Relaxed structures: F-43m InP(111)B on R-3m Sb2Te3(0001)

4 cells of InP(111)B on 4 of Sb2Te3(0001), with [1-10] along [1-210]; the film is strained by +2.9% and +2.9% in the plane and −1.7% along its normal. The learned potential PET-MAD placed the film on the substrate, for up to three pairs of terminations. DFT then relaxed up to 6 Å on each side of the interface, with the rest of the substrate held and the rest of the film rigid, and the same atoms of each slab alone.

The strained slab of F-43m InP(111)B alone (28 In and 28 P atoms), relaxed in r2SCAN+rVV10:
56
Lattice="8.5641 0 0 -4.2821 7.4168 0 0 0 34.56" pbc="T T F"
In 2.125 1.251 6.567
P -2.141 3.716 7.552
P 0.129 0.082 7.814
P 4.134 0.092 7.803
P 2.14 3.566 7.813
In 2.13 6.193 8.255
In -0.166 2.575 8.684
In 4.443 2.578 8.678
In -2.146 5.999 8.679
P 2.14 6.187 10.95
P -0.001 2.479 11.214
P 4.287 2.479 11.208
P -2.139 6.182 11.209
In 2.144 1.241 11.925
In 6.426 1.241 11.925
In 0.003 4.949 11.925
In 4.285 4.949 11.925
P 2.143 1.241 14.478
P 6.426 1.241 14.478
P 0.003 4.949 14.478
P 4.285 4.949 14.478
In 0.003 0.004 15.266
In 4.285 0.004 15.266
In -2.139 3.713 15.266
In 2.144 3.713 15.266
P 0.003 0.005 17.819
P 4.285 0.005 17.819
P -2.139 3.713 17.819
P 2.143 3.713 17.819
In 0.003 2.477 18.607
In 4.285 2.477 18.607
In -2.139 6.185 18.607
In 2.144 6.185 18.607
P 0.003 2.477 21.161
P 4.285 2.477 21.161
P -2.139 6.186 21.161
P 2.143 6.186 21.161
In 2.144 1.241 21.949
In 6.426 1.241 21.949
In 0.003 4.949 21.949
In 4.285 4.949 21.949
P 2.154 1.242 24.5
P 6.427 1.242 24.5
P 0.008 4.948 24.504
P 4.289 4.942 24.5
In 0.009 0.003 25.244
In 4.291 0.021 25.317
In 2.163 3.704 25.318
In 6.416 3.704 25.318
P 0.011 0 27.856
P 4.295 0.232 27.908
P 2.352 3.594 27.91
P 6.237 3.599 27.911
In 0.01 2.652 28.003
In -1.974 6.096 28.006
In 1.994 6.091 28.005

The interface (28 In, 28 P, 24 Sb and 36 Te atoms), relaxed in r2SCAN+rVV10:
116
Lattice="8.5641 0 0 -4.2821 7.4168 0 0 0 67.2" pbc="T T F"
Te 0.005 0 6.766
Te 4.287 0 6.766
Te -2.136 3.709 6.766
Te 2.146 3.709 6.766
Sb 2.145 1.239 8.457
Sb 6.427 1.239 8.457
Sb 0.004 4.948 8.457
Sb 4.286 4.948 8.457
Te 0.002 2.474 10.43
Te 4.284 2.474 10.43
Te -2.139 6.183 10.43
Te 2.143 6.183 10.43
Sb 0 0 12.397
Sb 4.282 0 12.397
Sb -2.141 3.708 12.397
Sb 2.141 3.708 12.397
Te 2.141 1.236 14.098
Te 6.423 1.236 14.098
Te 0 4.944 14.098
Te 4.282 4.944 14.098
Te 0 2.472 17.127
Te 4.282 2.472 17.127
Te -2.141 6.181 17.127
Te 2.141 6.181 17.127
Sb 0 0 18.828
Sb 4.282 0 18.828
Sb -2.141 3.708 18.828
Sb 2.141 3.708 18.828
Te 2.141 1.236 20.802
Te 6.423 1.236 20.802
Te 0 4.944 20.802
Te 4.282 4.944 20.802
Sb 0 2.472 22.776
Sb 4.282 2.472 22.776
Sb -2.141 6.181 22.776
Sb 2.141 6.181 22.776
Te 0 0 24.477
Te 4.282 0 24.477
Te -2.141 3.708 24.477
Te 2.141 3.708 24.477
Te 2.141 1.236 27.506
Te 6.423 1.236 27.506
Te 0 4.944 27.506
Te 4.282 4.944 27.506
Sb 0 2.472 29.207
Sb 4.282 2.472 29.207
Sb -2.141 6.181 29.207
Sb 2.141 6.181 29.207
Te -0.001 0.003 31.162
Te -2.128 3.723 31.182
Te 2.122 3.722 31.191
Te -0.004 7.401 31.183
Sb 2.136 1.222 33.189
Sb 6.434 1.23 33.173
Sb 0.012 4.938 33.162
Sb 4.293 4.955 33.189
Te -0.012 2.439 34.874
Te 4.274 2.478 34.859
Te -2.178 6.205 34.882
Te 2.163 6.209 34.872
P 4.278 0.095 37.672
P 2.199 3.704 37.679
P 6.366 3.707 37.672
In 4.284 2.501 38.704
In -0.002 2.995 38.708
In -1.709 5.96 38.711
In 1.711 5.964 38.707
P 0.007 2.474 41.224
P -2.163 6.229 41.224
P 2.175 6.227 41.221
P 4.29 2.503 41.266
In 2.166 1.279 42.021
In 6.414 1.277 42.021
In 0.006 4.978 42.023
In 4.288 4.956 42.021
P 2.157 1.263 44.581
P 6.439 1.263 44.581
P 0.016 4.972 44.581
P 4.298 4.972 44.581
In 0.016 0.027 45.369
In 4.298 0.027 45.369
In -2.125 3.735 45.369
In 2.157 3.735 45.369
P 0.016 0.027 47.923
P 4.298 0.027 47.923
P -2.125 3.736 47.923
P 2.157 3.736 47.923
In 0.016 2.499 48.711
In 4.298 2.499 48.711
In -2.125 6.207 48.711
In 2.157 6.207 48.711
P 0.016 2.499 51.264
P 4.298 2.499 51.264
P -2.125 6.208 51.264
P 2.157 6.208 51.264
In 2.157 1.263 52.052
In 6.439 1.263 52.052
In 0.016 4.971 52.052
In 4.298 4.971 52.052
P 2.157 1.263 54.605
P 6.439 1.263 54.605
P 0.016 4.972 54.605
P 4.298 4.972 54.605
In 4.299 0.031 55.296
In -2.128 3.734 55.292
In 2.161 3.733 55.296
In 0.016 0.029 55.648
P 4.301 0.05 57.834
P -2.136 3.729 57.832
P 2.177 3.725 57.837
In 4.304 2.501 58.058
P 0.017 0.027 58.383
In 0.017 2.756 58.913
In -1.897 6.08 58.917
In 1.93 6.077 58.912
P 0.017 4.968 60.435

The strained slab of F-43m InP(111)B alone (28 In and 28 P atoms), relaxed in r2SCAN+rVV10:
56
Lattice="8.5641 0 0 -4.2821 7.4168 0 0 0 35.84" pbc="T T F"
P 4.29 0.098 6.548
P 2.21 3.712 6.547
P 6.381 3.717 6.548
In 4.295 2.509 7.576
In 0.012 3.043 7.584
In -1.666 5.949 7.587
In 1.689 5.95 7.582
P 0.017 2.47 10.085
P 4.299 2.507 10.134
P -2.159 6.234 10.087
P 2.189 6.232 10.084
In 2.176 1.282 10.884
In 6.42 1.281 10.883
In 0.015 4.98 10.885
In 4.297 4.956 10.884
P 2.166 1.264 13.443
P 6.448 1.264 13.443
P 0.025 4.973 13.443
P 4.307 4.973 13.443
In 0.025 0.028 14.232
In 4.307 0.028 14.232
In -2.116 3.736 14.232
In 2.166 3.736 14.232
P 0.025 0.028 16.785
P 4.307 0.028 16.785
P -2.116 3.736 16.785
P 2.166 3.736 16.785
In 0.025 2.5 17.573
In 4.307 2.5 17.573
In -2.116 6.208 17.573
In 2.166 6.208 17.573
P 0.025 2.5 20.126
P 4.307 2.5 20.126
P -2.116 6.209 20.126
P 2.166 6.209 20.126
In 2.166 1.264 20.914
In 6.448 1.264 20.914
In 0.025 4.972 20.914
In 4.307 4.972 20.914
P 2.166 1.264 23.468
P 6.448 1.264 23.468
P 0.025 4.973 23.468
P 4.307 4.973 23.468
In 4.307 0.032 24.158
In -2.12 3.735 24.155
In 2.169 3.734 24.159
In 0.024 0.03 24.51
P 4.309 0.051 26.697
P -2.127 3.73 26.695
P 2.186 3.726 26.699
In 4.312 2.502 26.92
P 0.025 0.028 27.245
In 0.026 2.756 27.775
In -1.888 6.08 27.779
In 1.939 6.078 27.774
P 0.025 4.969 29.297
